Relaxed structures: WPd8

Films of WPd8 were cut with (100) or (110) faces. Each has the bulk's composition, and bare surfaces. Indices refer to the conventional cell of the ordered crystal (I4/mmm). On the cubic axes of the simpler crystal in which Pd and W aren't told apart, (100) is of the type {110} and (110) is of the type {100}. The in-plane lattice was held at the bulk's, and all atoms relaxed.

The (100) surface of WPd8 (I4/mmm), 8.2 Å film, relaxed in r2SCAN (VASP):
18
Lattice="8.2739 0 0 0 3.9253 0 0 0 19.9288" pbc="T T F"
Pd 0 0 6.643
Pd 2.818 0 6.554
Pd 5.456 0 6.554
Pd 1.439 1.963 7.879
W 4.137 1.963 7.902
Pd 6.835 1.963 7.879
Pd 2.79 0 9.214
Pd 5.483 0 9.214
Pd 0 0 9.366
Pd 4.137 1.963 10.562
Pd 1.347 1.963 10.715
Pd 6.927 1.963 10.715
W 0 0 12.027
Pd 2.698 0 12.05
Pd 5.576 0 12.05
Pd 4.137 1.963 13.286
Pd 1.319 1.963 13.374
Pd 6.955 1.963 13.374

The (100) surface of WPd8 (I4/mmm), 8.2 Å film, relaxed in PBEsol (GPAW):
18
Lattice="8.2139 0 0 0 3.8863 0 0 0 19.9288" pbc="T T F"
Pd 2.789 0 6.58
Pd 5.425 0 6.58
Pd 0 0 6.659
Pd 1.416 1.943 7.897
W 4.107 1.943 7.907
Pd 6.798 1.943 7.897
Pd 2.768 0 9.226
Pd 5.446 0 9.226
Pd 0 0 9.361
Pd 4.107 1.943 10.567
Pd 1.339 1.943 10.703
Pd 6.875 1.943 10.703
W 0 0 12.022
Pd 2.691 0 12.032
Pd 5.523 0 12.032
Pd 1.318 1.943 13.348
Pd 4.107 1.943 13.27
Pd 6.896 1.943 13.348
